Relaxed structures: KTa0.25Nb0.75O3/BaTiO3 on Ba0.5Pb0.5Hf0.25Sn0.75O3(001)

Each layer is strained to the substrate's lattice, and an alloy is one ordered cell. In a superlattice, the layers' middles were held while the interfaces relaxed.

Bulk KTa0.25Nb0.75O3, strained in its (001) plane, started from a⁻a⁻c⁻ tilts (KTa0.25Nb0.75O3), relaxed in r2SCAN:
{"group": "P4/mmm", "cell": {"a": 5.816, "c": 7.908}, "sites": [["K", "4i", 0, 0.5, 0.2504], ["Nb", "1b", 0, 0, 0.5], ["Nb", "1c", 0.5, 0.5, 0], ["Nb", "1d", 0.5, 0.5, 0.5], ["O", "2g", 0, 0, 0.2503], ["O", "2h", 0.5, 0.5, 0.2496], ["O", "4j", 0.2492, 0.2492, 0], ["O", "4k", 0.2502, 0.2502, 0.5], ["Ta", "1a", 0, 0, 0]]}

Bulk BaTiO3, strained in its (001) plane, started from a⁻a⁻c⁻ tilts (BaTiO3), relaxed in r2SCAN:
{"group": "P4/mmm", "cell": {"a": 4.113, "c": 3.916}, "sites": [["Ba", "1d", 0.5, 0.5, 0.5], ["O", "1b", 0, 0, 0.5], ["O", "2f", 0, 0.5, 0], ["Ti", "1a", 0, 0, 0]]}

A superlattice of the two layers (11 Ba, 13 K, 10 Nb, 72 O, 3 Ta and 11 Ti atoms), relaxed in r2SCAN:
120
Lattice="5.816 0 0 0 5.816 0 0 -0.0001 47.2401" pbc="T T T"
O 4.408 1.408 0.02
O 1.517 1.502 0.017
O 1.517 4.314 0.017
O 4.408 4.408 0.02
O 0.048 0 1.95
Ba 2.82 0 1.959
O 2.984 2.908 1.962
Ba 5.74 2.908 1.956
Ti 5.631 0 3.897
O 4.432 1.398 3.918
O 1.529 1.515 3.914
Ti 2.73 2.908 3.932
O 1.529 4.301 3.914
O 4.432 4.418 3.918
O 0.033 0 5.884
Ba 2.87 0 5.901
O 2.94 2.908 5.882
Ba 5.777 2.908 5.901
Ti 0 0 7.833
O 1.454 1.454 7.833
O 4.362 1.454 7.833
Ti 2.908 2.908 7.833
O 1.454 4.362 7.833
O 4.362 4.362 7.833
O 0 0 9.791
Ba 2.908 0 9.791
Ba 0 2.908 9.791
O 2.908 2.908 9.791
Ti 0 0 11.749
O 1.454 1.454 11.749
O 4.362 1.454 11.749
Ti 2.908 2.908 11.749
O 1.454 4.362 11.749
O 4.362 4.362 11.749
O 0 0 13.707
Ba 2.908 0 13.707
Ba 0 2.908 13.707
O 2.908 2.908 13.707
Ti 5.65 0 15.681
O 4.444 1.403 15.676
O 1.539 1.505 15.677
Ti 2.744 2.908 15.676
O 1.539 4.311 15.677
O 4.444 4.413 15.676
O 0.002 0 17.64
Ba 0.013 2.908 17.629
O 2.914 2.908 17.64
Ba 2.926 0 17.672
Ti 0.197 0 19.591
O 1.373 1.405 19.59
O 4.308 1.53 19.596
Ti 3.11 2.908 19.578
O 4.308 4.286 19.596
O 1.373 4.411 19.59
K 2.995 0 21.507
Ba 0.097 2.908 21.494
O 5.765 0 21.59
O 2.862 2.908 21.6
Ta 0.157 0 23.532
O 1.407 1.435 23.534
O 4.349 1.49 23.531
Nb 3.079 2.908 23.527
O 4.349 4.326 23.531
O 1.407 4.381 23.534
K 2.883 0 25.516
O 5.806 0 25.511
O 2.909 2.908 25.511
K 5.794 2.908 25.539
Nb 5.594 0 27.485
O 4.383 1.418 27.486
O 1.477 1.491 27.483
Nb 2.689 2.908 27.481
O 1.477 4.325 27.483
O 4.383 4.398 27.486
O 0.026 0 29.452
K 2.847 0 29.479
O 2.934 2.908 29.457
K 5.755 2.908 29.48
Ta 0 0 31.425
O 1.45 1.45 31.425
O 4.366 1.45 31.425
Nb 2.908 2.908 31.425
O 1.45 4.366 31.425
O 4.366 4.366 31.425
O 0 0 33.404
K 2.908 0 33.405
K 0 2.908 33.405
O 2.908 2.908 33.398
Nb 0 0 35.378
O 1.455 1.455 35.378
O 4.361 1.455 35.378
Nb 2.908 2.908 35.378
O 1.455 4.361 35.378
O 4.361 4.361 35.378
O 0 0 37.353
K 2.908 0 37.352
K 0 2.908 37.352
O 2.908 2.908 37.359
O 4.397 1.422 39.336
O 1.488 1.484 39.327
Nb 2.723 2.908 39.32
O 1.488 4.332 39.327
O 4.397 4.394 39.336
Ta 5.638 0 39.351
O 0.018 0 41.306
K 2.914 0 41.304
K 0.013 2.908 41.305
O 2.902 2.908 41.303
Nb 3.12 2.908 43.248
Nb 0.214 0 43.319
O 1.431 1.423 43.292
O 4.334 1.49 43.271
O 4.334 4.326 43.271
O 1.431 4.393 43.292
K 2.934 0 45.249
O 2.928 2.908 45.248
O 5.806 0 45.261
K 0.015 2.908 45.254
Ti 5.594 0 47.191
Nb 2.76 2.908 47.175
